Relaxed point defects in AgZn3GaS5 (P1)

Each is one defect in a periodic cell, named by the atoms that it adds and removes. Nearby atoms may have rearranged, and its site needn't be the most stable one. Unless it was free, the lattice is the bulk crystal's, which may come from another functional.

Ag in place of one S atom (Ag9Ga8S39Zn24, charge -1), loosely relaxed in r2SCAN:
80
Lattice="6.336 -3.3392 9.6368 -6.3418 -3.3384 9.6402 -0.0109 -13.3335 0.0065" pbc="T T T"
Ag 0.015 -6.821 0.161
Zn -0.282 -10.567 1.51
Zn -0.011 -3.358 1.929
S 0.9 -1.244 2.08
S 0.846 -8.106 2.21
Zn -0.171 -12.671 2.976
Ag 1.028 -10.559 3.579
S -2.307 -13.457 3.773
S -2.329 -6.858 3.868
S 0.593 -4.521 3.882
Zn 0.031 -6.813 3.974
S 0.796 -14.515 5.748
Zn -3.041 -14.472 5.751
Zn 3.102 -14.529 5.81
Ga 0.248 -10.116 5.827
Zn -3.076 -7.889 5.827
Zn 3.138 -7.759 5.849
Ga 0.041 -3.323 5.775
S -2.259 -3.318 5.937
S -2.188 -9.995 5.997
S 0.818 -7.736 5.98
S -2.324 -13.325 7.637
S 3.967 -13.344 7.635
S 0.862 -4.452 7.572
Zn 0.035 -13.372 7.65
Zn -3.137 -11.137 7.745
S -2.372 -6.67 7.709
S 4.001 -6.653 7.718
S 0.842 -11.185 7.787
Zn 3.148 -11.162 7.835
Zn -0.026 -6.595 7.802
Zn -3.145 -4.473 7.753
Zn 3.193 -4.469 7.763
S -5.491 -14.368 9.268
Zn -3.213 -14.384 9.521
Zn 3.025 -14.385 9.551
S 0.751 -14.301 9.635
Zn -3.251 -7.736 9.618
Zn 3.108 -7.721 9.624
Ag -0.068 -3.332 9.622
S -2.575 -16.645 9.706
S 3.779 -16.627 9.698
S 3.821 -9.968 9.749
Ag -0.138 -9.947 9.746
S -5.551 -7.715 9.666
S 0.816 -7.614 9.674
Ag 6.319 -3.408 9.657
S -2.633 -10.009 9.755
S -2.368 -13.278 11.407
S 3.857 -13.27 11.409
S -2.34 -6.609 11.446
Zn 0.004 -13.27 11.531
S 3.988 -6.57 11.453
Ga -3.193 -4.504 11.544
Ga -3.254 -11.177 11.622
Ga 3.151 -11.117 11.596
Zn -0.005 -6.632 11.562
Ga 3.149 -4.453 11.57
S 0.868 -4.482 11.665
S 0.869 -11.133 11.757
S -2.349 -16.928 13.476
Zn -0.012 -16.737 13.499
S 0.567 -14.449 13.532
S -2.356 -10.209 13.502
Ag -3.238 -7.799 13.507
S 0.606 -7.824 13.505
Ag 3.132 -7.801 13.509
Ag -2.647 -14.479 13.561
Ag 3.112 -14.412 13.6
Zn -0.02 -10.074 13.589
S 0.871 -17.901 15.335
Ga 0.005 -6.723 15.404
Ga -0.004 -13.34 15.471
S 0.845 -11.192 15.491
S -2.27 -6.663 15.578
S -2.285 -13.257 15.696
Zn -0.047 -16.653 17.13
S 0.841 -14.509 17.204
S 0.854 -7.872 17.168
Zn -0.009 -10.036 17.414

Ag in place of one S atom (Ag9Ga8S39Zn24, charge -3), loosely relaxed in r2SCAN:
80
Lattice="6.336 -3.3392 9.6368 -6.3418 -3.3384 9.6402 -0.0109 -13.3335 0.0065" pbc="T T T"
Ag 0.004 -6.83 0.098
Ag -0.004 -0.065 0.117
Zn 0.049 -10.345 1.929
Zn 0.012 -3.386 1.895
S 0.934 -1.288 2.108
S 0.885 -8.045 2.183
Zn -0.118 -12.678 3.001
S -2.299 -13.41 3.725
S -2.277 -6.823 3.775
S 0.639 -4.501 3.87
Ag 1.316 -10.945 4.049
Zn 0.05 -6.783 3.96
S 3.262 -10.245 5.575
Zn -3.049 -14.454 5.698
S 0.814 -14.497 5.768
Zn 3.127 -14.53 5.835
Ga -0.171 -10.127 5.804
Zn 3.019 -7.96 5.78
Zn -3.101 -7.705 5.798
Ga 0.06 -3.305 5.752
S -2.246 -3.306 5.899
S 0.698 -7.721 5.96
S -2.48 -9.895 6.083
S -2.314 -13.378 7.599
S 3.961 -13.317 7.638
S 3.985 -6.744 7.606
S 0.882 -4.411 7.564
Zn 0.036 -13.394 7.721
Zn 2.897 -11.166 7.677
S -2.342 -6.596 7.725
Zn 3.214 -4.546 7.722
Zn -3.16 -4.433 7.739
Zn -3.179 -11.193 7.839
S 0.608 -11.176 7.846
Zn -0.009 -6.55 7.793
S -5.523 -14.383 9.489
Zn -3.251 -14.397 9.486
Zn 3.173 -14.384 9.582
S 3.788 -10.027 9.608
Zn 3.152 -7.759 9.559
S -5.576 -7.693 9.605
Zn -3.28 -7.725 9.566
S -2.551 -16.653 9.709
Ag -0.053 -16.641 9.659
S 0.886 -14.324 9.659
S 0.857 -7.575 9.656
S 3.819 -3.346 9.65
S -2.61 -9.953 9.766
Ag -0.119 -9.887 9.868
S -2.207 -13.152 11.157
S -2.325 -6.647 11.401
S 4.014 -6.597 11.412
S 4.025 -13.295 11.466
Ga 3.213 -11.157 11.53
Zn 0.013 -6.598 11.536
Ga -3.158 -4.543 11.543
Ga 3.188 -4.47 11.538
Zn 0.154 -13.358 11.604
Ga -3.201 -11.164 11.608
S 0.914 -4.471 11.683
S 0.939 -11.162 11.761
Ag -2.392 -14.656 13.061
S -2.245 -17.08 13.469
Zn 0.106 -16.647 13.526
S -2.337 -10.257 13.522
Ag -3.176 -7.843 13.485
S 0.6 -7.772 13.477
Ag 3.12 -7.803 13.481
S 0.468 -14.398 13.644
Ag 2.988 -14.359 13.604
Zn 0.021 -10.056 13.578
S 0.876 -17.881 15.408
S 0.956 -10.945 15.446
Ga 0.026 -6.692 15.401
S -2.258 -6.682 15.57
Ga -0.502 -13.069 15.96
S 0.841 -7.781 17.213
Zn -0.027 -16.66 17.305
S 0.901 -14.617 17.301
Zn 0.01 -9.993 17.316

Ag in place of one S atom (Ag9Ga8S39Zn24, charge +2, atomic moments summing to 0.7 μB), loosely relaxed in r2SCAN:
80
Lattice="6.336 -3.3392 9.6368 -6.3418 -3.3384 9.6402 -0.0109 -13.3335 0.0065" pbc="T T T"
Zn -0.192 -9.566 1.147
Zn 0.033 -3.337 1.857
S 0.917 -1.161 1.972
S 0.882 -7.926 2.258
S -2.291 -13.536 3.841
S -2.417 -6.843 3.82
Zn -0.087 -14.042 3.921
S 0.619 -4.51 3.851
Ag -0.502 -9.688 4.008
Zn -0.109 -6.681 4.01
S 0.867 -14.71 5.847
Zn 3.251 -14.569 5.799
Zn -3.108 -14.544 5.808
Zn -3.16 -7.811 5.831
Zn 3.19 -7.804 5.817
Ga 0.006 -3.506 5.803
S 0.815 -7.848 5.898
S -2.269 -3.372 5.943
S -2.227 -9.946 6.03
S 1.086 -11.513 6.557
Ga -0.141 -9.702 7.141
S 4.016 -13.385 7.647
S -2.317 -13.34 7.643
Zn 0.028 -13.265 7.635
Zn 3.136 -11.212 7.644
S 0.867 -4.488 7.62
S -2.34 -6.692 7.702
S 4.011 -6.683 7.677
Zn -3.236 -11.217 7.752
Zn 0.002 -6.598 7.784
Zn -3.144 -4.509 7.771
Zn 3.205 -4.509 7.763
Zn -3.178 -14.41 9.55
Zn 3.078 -14.441 9.52
S -5.486 -14.347 9.496
Ag -0.04 -16.55 9.648
S 0.813 -14.182 9.582
S 3.72 -10.042 9.609
S -5.538 -7.743 9.63
Zn -3.235 -7.746 9.605
Zn 3.174 -7.732 9.586
Ag 6.264 -3.364 9.566
S -2.549 -16.662 9.699
S 3.773 -16.655 9.705
Ag 6.264 -10.13 9.725
S -2.656 -10.048 9.721
Ag -0.167 -9.782 9.717
S 0.879 -7.537 9.693
S -2.367 -13.313 11.436
S 3.976 -13.223 11.387
S -2.332 -6.617 11.432
S 4.031 -6.601 11.434
Zn -0.007 -13.311 11.538
Ga 3.073 -11.098 11.525
Ga -3.153 -11.202 11.617
S 0.801 -11.117 11.649
Zn -0.009 -6.581 11.602
Ga -3.129 -4.505 11.556
Ga 3.17 -4.502 11.551
S 0.895 -4.443 11.674
S -2.343 -16.888 13.486
Zn 0.01 -16.707 13.52
Ag -2.89 -14.473 13.549
S 0.715 -14.46 13.488
Ag 3.276 -14.446 13.542
S -2.363 -10.192 13.486
Zn -0.028 -10.066 13.538
Ag -3.21 -7.793 13.491
S 0.604 -7.827 13.488
Ag 3.107 -7.755 13.489
S 0.853 -17.938 15.373
Ga 0.036 -13.371 15.401
S 0.827 -11.203 15.44
Ga 0.01 -6.781 15.41
S -2.227 -13.272 15.587
S -2.26 -6.721 15.573
Zn 0.011 -16.758 17.205
S 0.798 -14.552 17.185
S 0.864 -7.893 17.188
Zn -0.004 -10.056 17.374

Ag in place of one S atom (Ag9Ga8S39Zn24, charge -2, atomic moments summing to 0.6 μB), loosely relaxed in r2SCAN:
80
Lattice="6.336 -3.3392 9.6368 -6.3418 -3.3384 9.6402 -0.0109 -13.3335 0.0065" pbc="T T T"
Ag -0.007 -0.045 0.01
Ag -0.001 -6.769 0.123
Zn -0.074 -10.358 1.721
Zn -0.01 -3.366 1.919
S 0.897 -1.263 2.077
S 0.821 -8.043 2.152
Zn -0.307 -12.662 2.76
S -2.349 -13.464 3.766
Ag 1.184 -10.983 3.772
S -2.336 -6.841 3.878
S 0.585 -4.527 3.879
Zn 0.014 -6.822 3.97
Zn -3.045 -14.466 5.754
S 0.795 -14.518 5.768
Zn 3.1 -14.518 5.81
Ga 0.152 -10.159 5.796
Zn -3.11 -7.865 5.833
Zn 3.126 -7.803 5.836
Ga 0.037 -3.322 5.773
S -2.263 -3.317 5.941
S -2.282 -9.979 6.011
S 0.808 -7.76 5.955
S -2.313 -13.327 7.639
S 3.966 -13.341 7.638
S 0.844 -4.458 7.57
Zn 0.056 -13.371 7.685
S -2.375 -6.659 7.711
S 3.983 -6.661 7.697
S 0.821 -11.18 7.821
Zn 3.122 -11.159 7.829
Zn -3.156 -11.144 7.764
Zn -0.03 -6.608 7.776
Zn -3.15 -4.466 7.757
Zn 3.174 -4.475 7.762
S -5.501 -14.33 9.351
Zn -3.229 -14.372 9.521
Ag -0.083 -16.651 9.632
Zn 3.115 -14.379 9.589
S 0.828 -14.32 9.646
S -5.559 -7.688 9.639
Zn -3.26 -7.732 9.612
Zn 3.106 -7.723 9.614
S 3.783 -16.65 9.694
S -2.581 -16.639 9.709
S 3.813 -9.955 9.732
S 0.813 -7.609 9.661
S -2.64 -9.995 9.757
Ag -0.147 -9.939 9.776
S -2.3 -13.233 11.341
S 3.954 -13.233 11.427
S -2.346 -6.612 11.437
S 3.987 -6.585 11.448
Zn 0.039 -13.255 11.495
Ga -3.262 -11.19 11.614
Ga 3.165 -11.115 11.595
Zn -0.015 -6.638 11.552
Ga -3.199 -4.499 11.552
Ga 3.134 -4.469 11.565
S 0.856 -4.49 11.664
S 0.88 -11.126 11.769
S -2.302 -16.969 13.479
Zn 0.023 -16.74 13.522
Ag -2.538 -14.494 13.484
S 0.564 -14.439 13.53
S -2.379 -10.211 13.498
Ag -3.243 -7.799 13.5
S 0.595 -7.818 13.502
Ag 3.121 -7.79 13.511
Ag 3.111 -14.394 13.56
Zn -0.045 -10.068 13.578
S 0.865 -17.898 15.375
Ga -0.017 -6.712 15.399
Ga -0.011 -13.337 15.48
S 0.823 -11.175 15.48
S -2.292 -6.666 15.579
S -2.29 -13.286 15.675
Zn -0.049 -16.66 17.185
S 0.83 -14.512 17.21
S 0.844 -7.858 17.162
Zn -0.032 -10.02 17.391

Ag in place of one Zn atom (Ag9Ga8S40Zn23, charge -1), relaxed in r2SCAN:
80
Lattice="6.336 -3.3392 9.6368 -6.3418 -3.3384 9.6402 -0.0109 -13.3335 0.0065" pbc="T T T"
Zn 0.027 -9.943 1.869
S 0.935 -7.857 1.949
Zn 0.034 -3.235 1.898
S 0.904 -1.077 2.042
S -2.33 -13.504 3.836
S 0.656 -4.317 3.832
Zn 0.017 -13.383 3.918
S 0.597 -11.126 3.858
Ag -0.037 -6.737 3.96
Ga 0.025 -3.351 5.732
Zn -3.119 -14.489 5.795
S 0.832 -14.501 5.84
Zn 3.212 -14.486 5.801
Ga 0.021 -10.056 5.798
Zn 3.225 -7.855 5.798
Zn -3.151 -7.828 5.762
S -2.27 -9.983 5.939
S 0.899 -7.967 5.95
S -2.265 -3.307 5.942
S 0.843 -4.515 7.515
S 0.852 -11.215 7.564
S -2.35 -6.682 7.65
Zn -0.021 -13.355 7.747
S -2.358 -13.336 7.672
S 3.989 -13.337 7.675
Zn -0.003 -6.703 7.713
S 3.998 -6.67 7.666
Zn -3.13 -4.485 7.749
Zn -3.144 -11.133 7.759
Zn 3.188 -11.141 7.775
Zn 3.176 -4.484 7.753
Zn -3.227 -14.392 9.592
Zn 3.123 -14.383 9.604
S -5.52 -14.33 9.613
S 0.829 -14.318 9.636
Ag -0.014 -9.966 9.597
Ag 6.296 -9.977 9.613
Zn -3.213 -7.721 9.58
Zn 3.123 -7.721 9.59
S -5.507 -7.601 9.638
Ag -0.024 -3.358 9.606
Ag 6.288 -3.356 9.581
S -2.548 -16.651 9.696
S 3.771 -16.651 9.7
S -2.525 -9.97 9.685
S 3.775 -9.98 9.71
S 0.83 -7.591 9.66
S -2.317 -13.283 11.425
S 4.008 -13.238 11.425
S -2.333 -6.582 11.426
S 4.022 -6.574 11.417
Zn 0.004 -13.324 11.528
Ga -3.177 -11.173 11.537
Zn -0.002 -6.611 11.548
Ga 3.115 -11.14 11.591
Ga -3.161 -4.476 11.565
Ga 3.179 -4.482 11.569
S 0.828 -11.169 11.673
S 0.896 -4.471 11.706
S -2.333 -16.848 13.478
Zn 0.006 -16.732 13.55
S 0.622 -14.48 13.499
Ag -3.232 -14.449 13.484
Ag 3.144 -14.434 13.485
S -2.349 -10.206 13.464
Zn -0.016 -10.086 13.529
S 3.811 -10.134 13.467
Ag -3.196 -7.789 13.498
S 0.58 -7.807 13.494
Ag 3.104 -7.71 13.484
Ga -0.003 -13.399 15.408
Ga 0.001 -6.716 15.403
S 0.826 -17.876 15.458
S 0.79 -11.223 15.46
S -2.274 -13.357 15.574
S -2.274 -6.652 15.587
S 0.85 -14.523 17.173
S 0.861 -7.857 17.157
Zn -0.015 -16.681 17.372
Zn -0.014 -10.018 17.369

Ag in place of one Ga atom (Ag9Ga7S40Zn24, charge -2), loosely relaxed in r2SCAN:
80
Lattice="6.336 -3.3392 9.6368 -6.3418 -3.3384 9.6402 -0.0109 -13.3335 0.0065" pbc="T T T"
Ag -0.013 -6.672 0.021
Zn 0.041 -10.048 1.892
Zn 0.015 -3.322 1.867
S 0.903 -1.203 2.009
S 0.881 -7.842 2.073
S 0.684 -11.246 3.689
S -2.336 -13.515 3.823
Zn 0.026 -13.375 3.825
S 0.604 -4.44 3.836
S -2.323 -6.842 3.857
Zn 0.034 -6.733 3.933
Ag -0.023 -9.973 5.736
Zn -3.104 -14.476 5.798
S 0.802 -14.525 5.795
Zn 3.172 -14.491 5.789
Zn -3.166 -7.875 5.806
Zn 3.182 -7.784 5.795
S 0.902 -7.641 5.828
Ga 0.024 -3.359 5.756
S -2.51 -10.001 5.919
S -2.265 -3.313 5.931
S 0.858 -4.43 7.569
S 3.987 -13.377 7.659
S -2.345 -13.329 7.666
S 0.914 -11.252 7.68
Zn -3.207 -11.122 7.724
S -2.343 -6.656 7.656
S 4.001 -6.653 7.69
Zn 0.027 -6.635 7.686
Zn 0.028 -13.307 7.774
Zn 3.153 -11.174 7.807
Zn -3.133 -4.476 7.753
Zn 3.193 -4.47 7.761
Ag 6.313 -16.654 9.629
Zn -3.216 -14.357 9.577
Zn 3.111 -14.381 9.601
S -5.504 -14.291 9.567
Ag -0.048 -10.013 9.609
Zn -3.195 -7.724 9.568
Zn 3.107 -7.73 9.593
S -5.495 -7.634 9.61
S 0.817 -7.61 9.622
S 3.793 -16.651 9.71
S -2.577 -16.642 9.707
S 0.821 -14.35 9.674
S -2.57 -9.984 9.699
S 3.817 -9.963 9.729
Ag -0.067 -3.356 9.665
S -2.319 -13.237 11.419
S 4.017 -13.246 11.414
S -2.319 -6.599 11.427
S 4.01 -6.596 11.428
Zn 0.016 -13.271 11.523
Zn 0.017 -6.637 11.521
Ga -3.187 -11.142 11.569
Ga 3.19 -11.139 11.589
Ga -3.166 -4.495 11.565
Ga 3.181 -4.488 11.572
S 0.905 -11.137 11.722
S 0.899 -4.497 11.709
S -2.332 -16.875 13.471
Zn -0.001 -16.723 13.533
S 0.56 -14.463 13.497
Ag 3.099 -14.451 13.458
Ag -3.199 -14.446 13.492
S -2.317 -10.174 13.458
Zn 0.005 -10.067 13.543
Ag -3.228 -7.794 13.484
S 0.618 -7.801 13.491
Ag 3.143 -7.798 13.494
S 0.828 -17.886 15.428
Ga -0.046 -13.381 15.425
Ga 0 -6.718 15.397
S 0.766 -11.19 15.463
S -2.315 -13.307 15.606
S -2.28 -6.66 15.563
S 0.772 -14.536 17.195
S 0.855 -7.841 17.167
Zn -0.037 -16.703 17.327
Zn -0.018 -10.007 17.366

Ag in place of one Ga atom (Ag9Ga7S40Zn24, charge -1, atomic moments summing to 0.8 μB), loosely relaxed in r2SCAN:
80
Lattice="6.336 -3.3392 9.6368 -6.3418 -3.3384 9.6402 -0.0109 -13.3335 0.0065" pbc="T T T"
Zn 0.04 -10.005 1.944
Zn 0.014 -3.303 1.862
S 0.9 -1.172 2.024
S 0.89 -7.826 2.074
S -2.333 -13.516 3.83
S 0.705 -11.248 3.775
S -2.331 -6.839 3.843
S 0.606 -4.437 3.832
Zn 0.018 -13.406 3.866
Zn 0.027 -6.716 3.927
Zn -3.113 -14.48 5.801
S 0.814 -14.541 5.807
Zn 3.195 -14.502 5.793
Ag -0.074 -10.024 5.757
Zn -3.18 -7.834 5.801
Zn 3.179 -7.772 5.79
S 0.888 -7.676 5.814
Ga 0.014 -3.374 5.759
S -2.534 -9.98 5.924
S -2.271 -3.312 5.928
S 0.923 -11.279 7.619
S 0.854 -4.441 7.57
S 3.998 -13.379 7.667
S -2.351 -13.33 7.673
Zn -3.228 -11.138 7.733
S -2.341 -6.654 7.656
S 4 -6.652 7.679
Zn 0.024 -6.638 7.681
Zn 0.01 -13.356 7.757
Zn 3.197 -11.176 7.783
Zn -3.137 -4.474 7.75
Zn 3.192 -4.469 7.758
Zn -3.219 -14.38 9.583
Zn 3.121 -14.389 9.604
S -5.509 -14.287 9.634
Ag -0.004 -10.038 9.567
Zn -3.196 -7.723 9.566
Zn 3.106 -7.72 9.581
S -5.495 -7.629 9.61
S 0.813 -7.62 9.613
Ag -0.065 -16.673 9.672
S 3.791 -16.65 9.709
S -2.568 -16.649 9.706
S 0.826 -14.322 9.673
S -2.545 -9.986 9.682
S 3.798 -9.971 9.708
Ag 6.311 -9.998 9.665
S 4.025 -13.251 11.428
S -2.323 -13.244 11.418
S -2.322 -6.595 11.42
S 4.01 -6.598 11.421
Zn 0.01 -13.279 11.54
Zn 0.014 -6.629 11.512
Ga -3.174 -11.139 11.56
Ga 3.189 -11.141 11.579
Ga -3.163 -4.492 11.568
Ga 3.182 -4.49 11.569
S 0.897 -11.134 11.689
S 0.899 -4.488 11.712
S -2.334 -16.864 13.477
S 0.569 -14.47 13.503
Ag 3.104 -14.458 13.459
Ag -3.18 -14.429 13.488
S -2.325 -10.169 13.45
Zn -0.005 -10.051 13.52
Ag -3.223 -7.786 13.478
S 0.618 -7.795 13.479
Ag 3.139 -7.791 13.49
Zn 0 -16.734 13.55
Ga -0.039 -13.374 15.42
S 0.761 -11.183 15.441
Ga 0.001 -6.721 15.394
S 0.825 -17.884 15.455
S -2.312 -13.304 15.591
S -2.277 -6.667 15.562
S 0.766 -14.525 17.202
S 0.854 -7.844 17.166
Zn -0.024 -16.703 17.365
Zn -0.017 -10.008 17.36
Ag -0.032 -19.996 19.251

Zn in place of one S atom (Ag8Ga8S39Zn25, charge +2), relaxed in r2SCAN:
80
Lattice="6.336 -3.3392 9.6368 -6.3418 -3.3384 9.6402 -0.0109 -13.3335 0.0065" pbc="T T T"
Ag -0.019 -6.721 0.044
Zn -0.153 -9.559 1.328
Zn 0.001 -3.317 1.859
S 0.894 -1.135 1.995
S 0.931 -7.789 2.165
Zn 0.865 -11.01 3.74
S -2.338 -13.498 3.836
S -2.366 -6.833 3.843
Zn -0.109 -13.881 3.917
Zn -0.06 -6.672 3.946
S 0.605 -4.446 3.859
Zn -3.144 -14.515 5.802
Zn 3.224 -14.535 5.807
Zn -3.149 -7.801 5.801
S 0.828 -7.811 5.847
Zn 3.233 -7.8 5.797
Ga -0.016 -3.434 5.803
S 0.829 -14.578 5.873
S -2.276 -9.981 5.932
S -2.285 -3.328 5.936
Ga -0.037 -9.903 5.993
S 0.876 -11.209 7.542
S 0.855 -4.507 7.576
S 3.987 -13.352 7.659
S -2.373 -13.335 7.658
S -2.36 -6.675 7.674
S 3.987 -6.673 7.674
Zn -0.058 -13.356 7.752
Zn -3.173 -11.153 7.77
Zn 3.234 -11.155 7.797
Zn -0.035 -6.634 7.796
Zn -3.155 -4.483 7.756
Zn 3.199 -4.481 7.762
Ag -0.059 -16.655 9.648
Zn -3.209 -14.398 9.571
Zn 3.093 -14.392 9.572
S -5.515 -14.318 9.571
S 0.807 -14.285 9.639
Ag -0.024 -10.01 9.602
S -5.517 -7.667 9.627
Zn -3.223 -7.717 9.595
Zn 3.12 -7.709 9.595
S 0.827 -7.64 9.645
Ag 6.252 -3.344 9.572
S -2.569 -16.648 9.703
S 3.758 -16.635 9.704
S -2.542 -9.978 9.682
S 3.8 -9.974 9.718
S -2.355 -13.238 11.406
S 3.996 -13.235 11.422
S -2.33 -6.6 11.435
S 4.008 -6.581 11.437
Zn 0.014 -13.296 11.541
Zn 0.008 -6.642 11.541
Ga 3.151 -4.488 11.544
Ga -3.122 -11.103 11.57
Ga 3.126 -11.117 11.579
Ga -3.149 -4.502 11.551
S 0.859 -11.145 11.698
S 0.877 -4.486 11.696
S -2.359 -16.873 13.482
Zn 0.007 -16.738 13.537
Ag -2.882 -14.464 13.462
S 0.617 -14.472 13.504
Ag 3.148 -14.438 13.49
S -2.325 -10.167 13.48
Ag -3.227 -7.778 13.49
S 0.61 -7.817 13.491
Ag 3.115 -7.764 13.487
Zn 0.013 -10.064 13.554
S 0.819 -17.908 15.425
Ga 0.007 -13.379 15.421
Ga -0.004 -6.755 15.4
S 0.816 -11.214 15.465
S -2.295 -13.318 15.597
S -2.28 -6.684 15.571
S 0.831 -14.527 17.195
S 0.849 -7.861 17.181
Zn -0.015 -16.71 17.27
Zn -0.021 -10.018 17.379

Zn in place of one S atom (Ag8Ga8S39Zn25, charge +4), loosely relaxed in r2SCAN:
80
Lattice="6.336 -3.3392 9.6368 -6.3418 -3.3384 9.6402 -0.0109 -13.3335 0.0065" pbc="T T T"
Zn 0.09 -9.933 1.868
Zn 0.012 -3.202 1.89
S 0.976 -7.781 2.032
S 0.921 -1.103 2.035
S -2.292 -13.524 3.84
S 0.714 -11.12 3.813
S -2.278 -6.764 3.802
Zn 0.035 -6.663 3.807
S 0.621 -4.421 3.801
Zn 0.035 -13.361 3.877
Zn 3.08 -8.202 5.185
Zn 3.264 -14.46 5.742
Ga 0.031 -10.071 5.678
S 0.873 -7.861 5.72
Zn -3.016 -7.809 5.702
Ga 0.01 -3.289 5.67
Zn -3.097 -14.513 5.781
S 0.879 -14.501 5.765
S -2.255 -3.356 5.868
S -2.214 -9.956 5.96
S 0.89 -11.178 7.46
Zn 0.336 -6.471 7.521
S 0.896 -4.306 7.521
Zn -3.16 -11.249 7.636
S -2.295 -13.37 7.653
Zn 0.029 -13.383 7.675
S 4.021 -13.353 7.656
S -2.217 -6.717 7.666
Zn 3.199 -11.205 7.751
Zn -3.042 -4.319 7.793
Zn 3.09 -3.8 7.808
Zn -1.104 -8.46 8.795
Ag -6.282 -16.593 9.638
Zn -3.19 -14.34 9.596
Zn 3.182 -14.292 9.64
S -5.463 -14.237 9.606
S 0.897 -14.204 9.617
Ag -0.022 -10.63 9.641
S -2.614 -9.955 9.618
S -5.658 -7.644 9.607
S 0.815 -7.504 9.579
S -2.49 -16.585 9.736
Ag -0.003 -16.534 9.677
S 3.833 -10.113 9.735
Zn -3.435 -7.563 9.744
S 3.895 -16.547 9.793
Zn 2.938 -8.121 10.144
S 4.014 -6.522 11.297
S -2.273 -13.231 11.447
S 4.096 -13.294 11.509
S -2.336 -6.534 11.45
Zn 0.054 -13.336 11.556
Ga -3.098 -11.151 11.583
Ga 3.236 -11.239 11.643
Zn -0.017 -6.521 11.588
Ga -3.152 -4.39 11.589
Ga 3.151 -4.424 11.585
S 0.891 -4.425 11.677
S 0.951 -11.181 11.782
S -2.271 -10.092 13.422
Ag 3.158 -7.725 13.358
S -2.316 -16.75 13.475
S 0.675 -14.479 13.497
Ag 3.176 -14.489 13.538
Zn 0.064 -9.998 13.533
S 0.643 -7.759 13.462
Ag -3.247 -7.737 13.486
Zn 0.016 -16.715 13.557
Ag -3.116 -14.302 13.61
S 0.867 -17.856 15.438
Ga 0.101 -13.388 15.382
S 0.933 -11.193 15.379
Ga 0.075 -6.67 15.381
S -2.218 -6.664 15.515
S -2.158 -13.237 15.73
S 0.876 -14.524 17.156
S 0.943 -7.764 17.187
Zn 0.008 -16.694 17.336
Zn 0.631 -9.976 17.264
Ag 0.004 -13.426 19.229

Zn in place of one S atom (Ag8Ga8S39Zn25, charge -2), relaxed in r2SCAN:
80
Lattice="6.336 -3.3392 9.6368 -6.3418 -3.3384 9.6402 -0.0109 -13.3335 0.0065" pbc="T T T"
Ag -0.005 -6.784 0.297
Zn -0.019 -3.306 1.82
Zn 0.049 -9.905 2.006
S 0.898 -1.186 1.968
S 0.886 -7.775 2.485
S -2.359 -13.571 3.819
Zn -0.018 -13.491 3.825
S 0.552 -11.306 3.802
S -2.469 -6.858 3.832
S 0.601 -4.35 3.823
Zn -0.254 -6.435 4.512
Ga -0.071 -10.043 5.704
Zn 1.101 -8.058 5.654
Zn -3.133 -14.503 5.813
S 0.839 -14.475 5.802
Zn 3.224 -14.477 5.772
Zn -3.13 -7.936 5.806
Zn 3.336 -7.734 5.825
Ga 0.062 -3.288 5.752
S -2.239 -3.315 5.939
S -2.422 -10.131 5.961
Zn -0.067 -6.461 7.107
S 0.811 -11.256 7.543
S 0.889 -4.343 7.565
S -2.358 -13.388 7.707
S 3.968 -13.345 7.665
Zn 3.131 -11.127 7.715
S -2.41 -6.705 7.672
S 4.135 -6.599 7.712
Zn -3.131 -4.509 7.734
Zn 3.227 -4.472 7.74
Zn -0.006 -13.36 7.781
Zn -3.191 -11.194 7.832
S 0.78 -7.501 9.291
Ag -0.029 -9.887 9.531
Zn 3.057 -7.715 9.478
Zn -3.243 -14.385 9.639
Zn 3.117 -14.381 9.608
Zn -3.208 -7.767 9.604
S -5.503 -7.714 9.632
S -2.581 -16.657 9.695
Ag -0.08 -16.663 9.679
S 3.799 -16.639 9.708
S 0.821 -14.315 9.691
S -5.532 -14.237 9.689
S 3.797 -9.967 9.67
S -2.576 -10.032 9.768
Zn 0.031 -6.668 11.311
S 4.027 -13.231 11.419
S -2.309 -6.61 11.423
S 3.974 -6.625 11.373
S -2.36 -13.26 11.486
Ga 3.142 -11.138 11.524
Ga 3.165 -4.514 11.539
Zn -0.022 -13.284 11.567
S 0.861 -11.135 11.617
Ga -3.161 -4.512 11.553
Ga -3.205 -11.135 11.7
S 0.889 -4.521 11.689
S -2.346 -16.837 13.444
Ag 3.147 -14.486 13.425
S 0.64 -7.766 13.397
Zn -0.007 -16.74 13.52
S 0.625 -14.499 13.503
S -2.173 -10.126 13.461
Zn 0.121 -10.058 13.503
Ag -3.234 -7.829 13.478
Ag 3.16 -7.758 13.497
Ag -3.297 -14.415 13.585
Ga 0.014 -6.717 15.323
S 0.83 -11.244 15.448
S 0.812 -17.863 15.455
Ga 0.036 -13.455 15.463
S -2.264 -6.648 15.538
S -2.197 -13.329 15.593
S 0.874 -7.82 17.117
S 0.809 -14.528 17.311
Zn -0.04 -16.687 17.393
Zn 0.087 -10.018 17.376
Ag -0.021 -19.963 19.207
